Relaxed structures: Y2SSe2

In Y2SSe2, one S atom in 6 was replaced by Cl, Sb or Te. All runs used one cell of 30 atoms, in which the atoms and the lattice relaxed.

Y2SSe2 (Cmcm), relaxed in r2SCAN:
{"group": "Cmcm", "cell": {"a": 3.969, "b": 13.075, "c": 9.534}, "sites": [["S", "4c", 0, 0.0956, 0.75], ["Se", "8f", 0, 0.3521, 0.5668], ["Y", "4a", 0, 0, 0], ["Y", "4c", 0, 0.2622, 0.25]]}

Y2SSe2 (Cmcm), relaxed in PBEsol:
{"group": "Cmcm", "cell": {"a": 3.923, "b": 12.916, "c": 9.398}, "sites": [["S", "4c", 0, 0.0955, 0.75], ["Se", "8f", 0, 0.3507, 0.5664], ["Y", "4a", 0, 0, 0], ["Y", "4c", 0, 0.2619, 0.25]]}

Y2SSe2 (Cmcm), relaxed in r2SCAN+rVV10:
{"group": "Cmcm", "cell": {"a": 3.955, "b": 13.02, "c": 9.496}, "sites": [["S", "4c", 0, 0.0953, 0.75], ["Se", "8f", 0, 0.3518, 0.5669], ["Y", "4a", 0, 0, 0], ["Y", "4c", 0, 0.262, 0.25]]}

Y2SSe2 (Cmcm), relaxed in HSE06:
{"group": "Cmcm", "cell": {"a": 3.964, "b": 13.058, "c": 9.487}, "sites": [["S", "4c", 0, 0.0959, 0.75], ["Se", "8f", 0, 0.3516, 0.5659], ["Y", "4a", 0, 0, 0], ["Y", "4c", 0, 0.2624, 0.25]]}

Cl substituting for S in Y2SSe2 (Cmcm), 1 in 6, relaxed in r2SCAN:
{"group": "Amm2", "cell": {"a": 9.547, "b": 11.837, "c": 13.103}, "sites": [["Cl", "2a", 0, 0, 0.2393], ["S", "2b", 0.5, 0, 0.4326], ["S", "4d", 0, 0.1699, 0.7378], ["S", "4e", 0.5, 0.168, 0.9287], ["Se", "4c", 0.1811, 0, 0.9822], ["Se", "4c", 0.3169, 0, 0.685], ["Se", "8f", 0.1814, 0.1655, 0.4803], ["Se", "8f", 0.3149, 0.1649, 0.1854], ["Y", "2a", 0, 0, 0.5964], ["Y", "2b", 0.5, 0, 0.0712], ["Y", "4c", 0.2597, 0, 0.3368], ["Y", "4d", 0, 0.1729, 0.0863], ["Y", "4e", 0.5, 0.1687, 0.5757], ["Y", "8f", 0.2502, 0.1661, 0.8332]]}

Cl substituting for S in Y2SSe2 (Cmcm), 1 in 6, relaxed in PBEsol:
{"group": "Amm2", "cell": {"a": 9.403, "b": 11.699, "c": 12.949}, "sites": [["Cl", "2a", 0, 0, 0.239], ["S", "2b", 0.5, 0, 0.4322], ["S", "4d", 0, 0.1701, 0.7383], ["S", "4e", 0.5, 0.1681, 0.9283], ["Se", "4c", 0.1819, 0, 0.9836], ["Se", "4c", 0.3163, 0, 0.6836], ["Se", "8f", 0.182, 0.1654, 0.4818], ["Se", "8f", 0.3141, 0.1649, 0.1838], ["Y", "2a", 0, 0, 0.5966], ["Y", "2b", 0.5, 0, 0.0711], ["Y", "4c", 0.2591, 0, 0.3365], ["Y", "4d", 0, 0.1722, 0.0871], ["Y", "4e", 0.5, 0.1685, 0.5755], ["Y", "8f", 0.2502, 0.1662, 0.8333]]}

Cl substituting for S in Y2SSe2 (Cmcm), 1 in 6, relaxed in r2SCAN+rVV10:
{"group": "Amm2", "cell": {"a": 9.504, "b": 11.795, "c": 13.049}, "sites": [["Cl", "2a", 0, 0, 0.2396], ["S", "2b", 0.5, 0, 0.4321], ["S", "4d", 0, 0.17, 0.7383], ["S", "4e", 0.5, 0.168, 0.9283], ["Se", "4c", 0.1812, 0, 0.9826], ["Se", "4c", 0.3168, 0, 0.6846], ["Se", "8f", 0.1815, 0.1655, 0.4806], ["Se", "8f", 0.3148, 0.1649, 0.185], ["Y", "2a", 0, 0, 0.5964], ["Y", "2b", 0.5, 0, 0.0713], ["Y", "4c", 0.2593, 0, 0.3366], ["Y", "4d", 0, 0.1725, 0.0866], ["Y", "4e", 0.5, 0.1685, 0.5757], ["Y", "8f", 0.2502, 0.1661, 0.8333]]}

Cl substituting for S in Y2SSe2 (Cmcm), 1 in 6, relaxed in HSE06:
{"group": "Amm2", "cell": {"a": 9.495, "b": 11.823, "c": 13.083}, "sites": [["Cl", "2a", 0, 0, 0.239], ["S", "2b", 0.5, 0, 0.4331], ["S", "4d", 0, 0.17, 0.7375], ["S", "4e", 0.5, 0.168, 0.929], ["Se", "4c", 0.1819, 0, 0.9827], ["Se", "4c", 0.316, 0, 0.6844], ["Se", "8f", 0.1824, 0.1655, 0.4808], ["Se", "8f", 0.3139, 0.1648, 0.1848], ["Y", "2a", 0, 0, 0.5967], ["Y", "2b", 0.5, 0, 0.0709], ["Y", "4c", 0.2596, 0, 0.3368], ["Y", "4d", 0, 0.1729, 0.0864], ["Y", "4e", 0.5, 0.1686, 0.5755], ["Y", "8f", 0.2501, 0.1661, 0.8333]]}

Sb substituting for S in Y2SSe2 (Cmcm), 1 in 6, spin-polarized, relaxed in r2SCAN:
{"group": "Amm2", "cell": {"a": 9.683, "b": 11.896, "c": 13.191}, "sites": [["S", "2b", 0.5, 0, 0.4428], ["S", "4d", 0, 0.1668, 0.7337], ["S", "4e", 0.5, 0.1687, 0.9275], ["Sb", "2a", 0, 0, 0.2444], ["Se", "4c", 0.1839, 0, 0.9771], ["Se", "4c", 0.3181, 0, 0.6862], ["Se", "8f", 0.1865, 0.1676, 0.4819], ["Se", "8f", 0.3228, 0.1639, 0.1873], ["Y", "2a", 0, 0, 0.593], ["Y", "2b", 0.5, 0, 0.0677], ["Y", "4c", 0.2685, 0, 0.3417], ["Y", "4d", 0, 0.1721, 0.0829], ["Y", "4e", 0.5, 0.1714, 0.5769], ["Y", "8f", 0.2492, 0.1667, 0.831]]}

Sb substituting for S in Y2SSe2 (Cmcm), 1 in 6, spin-polarized, relaxed in PBEsol:
{"group": "Amm2", "cell": {"a": 9.524, "b": 11.758, "c": 13.035}, "sites": [["S", "2b", 0.5, 0, 0.4445], ["S", "4d", 0, 0.1668, 0.7336], ["S", "4e", 0.5, 0.1694, 0.9267], ["Sb", "2a", 0, 0, 0.2468], ["Se", "4c", 0.1842, 0, 0.9789], ["Se", "4c", 0.3174, 0, 0.6849], ["Se", "8f", 0.1872, 0.1671, 0.483], ["Se", "8f", 0.321, 0.1635, 0.1851], ["Y", "2a", 0, 0, 0.5918], ["Y", "2b", 0.5, 0, 0.067], ["Y", "4c", 0.2705, 0, 0.3412], ["Y", "4d", 0, 0.1719, 0.0837], ["Y", "4e", 0.5, 0.1715, 0.5774], ["Y", "8f", 0.2488, 0.1668, 0.8311]]}

Sb substituting for S in Y2SSe2 (Cmcm), 1 in 6, spin-polarized, relaxed in r2SCAN+rVV10:
{"group": "Amm2", "cell": {"a": 9.639, "b": 11.854, "c": 13.137}, "sites": [["S", "2b", 0.5, 0, 0.4429], ["S", "4d", 0, 0.1667, 0.734], ["S", "4e", 0.5, 0.169, 0.9269], ["Sb", "2a", 0, 0, 0.2456], ["Se", "4c", 0.1839, 0, 0.9776], ["Se", "4c", 0.3181, 0, 0.686], ["Se", "8f", 0.1866, 0.1675, 0.4822], ["Se", "8f", 0.3225, 0.1638, 0.1867], ["Y", "2a", 0, 0, 0.5924], ["Y", "2b", 0.5, 0, 0.0674], ["Y", "4c", 0.2691, 0, 0.3414], ["Y", "4d", 0, 0.1719, 0.0832], ["Y", "4e", 0.5, 0.1713, 0.5771], ["Y", "8f", 0.249, 0.1668, 0.831]]}

Te substituting for S in Y2SSe2 (Cmcm), 1 in 6, relaxed in r2SCAN:
{"group": "Amm2", "cell": {"a": 9.744, "b": 11.895, "c": 13.117}, "sites": [["S", "2b", 0.5, 0, 0.4434], ["S", "4d", 0, 0.1661, 0.7349], ["S", "4e", 0.5, 0.1685, 0.9272], ["Se", "4c", 0.1822, 0, 0.9787], ["Se", "4c", 0.3184, 0, 0.6867], ["Se", "8f", 0.1852, 0.1667, 0.4808], ["Se", "8f", 0.3208, 0.1659, 0.1857], ["Te", "2a", 0, 0, 0.2479], ["Y", "2a", 0, 0, 0.5923], ["Y", "2b", 0.5, 0, 0.0676], ["Y", "4c", 0.2718, 0, 0.3383], ["Y", "4d", 0, 0.1736, 0.0847], ["Y", "4e", 0.5, 0.1714, 0.578], ["Y", "8f", 0.2494, 0.1667, 0.8315]]}

Te substituting for S in Y2SSe2 (Cmcm), 1 in 6, relaxed in PBEsol:
{"group": "Amm2", "cell": {"a": 9.582, "b": 11.76, "c": 12.963}, "sites": [["S", "2b", 0.5, 0, 0.4451], ["S", "4d", 0, 0.1662, 0.7351], ["S", "4e", 0.5, 0.169, 0.9263], ["Se", "4c", 0.1827, 0, 0.9803], ["Se", "4c", 0.3176, 0, 0.6853], ["Se", "8f", 0.1862, 0.1663, 0.4821], ["Se", "8f", 0.319, 0.1655, 0.1835], ["Te", "2a", 0, 0, 0.25], ["Y", "2a", 0, 0, 0.5918], ["Y", "2b", 0.5, 0, 0.0669], ["Y", "4c", 0.2736, 0, 0.338], ["Y", "4d", 0, 0.1731, 0.0854], ["Y", "4e", 0.5, 0.1716, 0.5782], ["Y", "8f", 0.2491, 0.1668, 0.8316]]}

Te substituting for S in Y2SSe2 (Cmcm), 1 in 6, relaxed in r2SCAN+rVV10:
{"group": "Amm2", "cell": {"a": 9.696, "b": 11.853, "c": 13.063}, "sites": [["S", "2b", 0.5, 0, 0.4434], ["S", "4d", 0, 0.1661, 0.7353], ["S", "4e", 0.5, 0.1687, 0.9266], ["Se", "4c", 0.1823, 0, 0.9791], ["Se", "4c", 0.3183, 0, 0.6863], ["Se", "8f", 0.1854, 0.1666, 0.4811], ["Se", "8f", 0.3205, 0.1658, 0.1851], ["Te", "2a", 0, 0, 0.2487], ["Y", "2a", 0, 0, 0.592], ["Y", "2b", 0.5, 0, 0.0675], ["Y", "4c", 0.2721, 0, 0.3381], ["Y", "4d", 0, 0.1733, 0.0849], ["Y", "4e", 0.5, 0.1713, 0.5781], ["Y", "8f", 0.2493, 0.1668, 0.8316]]}

Te substituting for S in Y2SSe2 (Cmcm), 1 in 6, relaxed in HSE06:
{"group": "Amm2", "cell": {"a": 9.689, "b": 11.878, "c": 13.101}, "sites": [["S", "2b", 0.5, 0, 0.4443], ["S", "4d", 0, 0.1661, 0.7346], ["S", "4e", 0.5, 0.1686, 0.9272], ["Se", "4c", 0.1831, 0, 0.9793], ["Se", "4c", 0.3173, 0, 0.6861], ["Se", "8f", 0.1861, 0.1667, 0.4813], ["Se", "8f", 0.3196, 0.1658, 0.185], ["Te", "2a", 0, 0, 0.2481], ["Y", "2a", 0, 0, 0.5924], ["Y", "2b", 0.5, 0, 0.0669], ["Y", "4c", 0.2723, 0, 0.3384], ["Y", "4d", 0, 0.1736, 0.0853], ["Y", "4e", 0.5, 0.1717, 0.5779], ["Y", "8f", 0.2493, 0.1667, 0.8315]]}
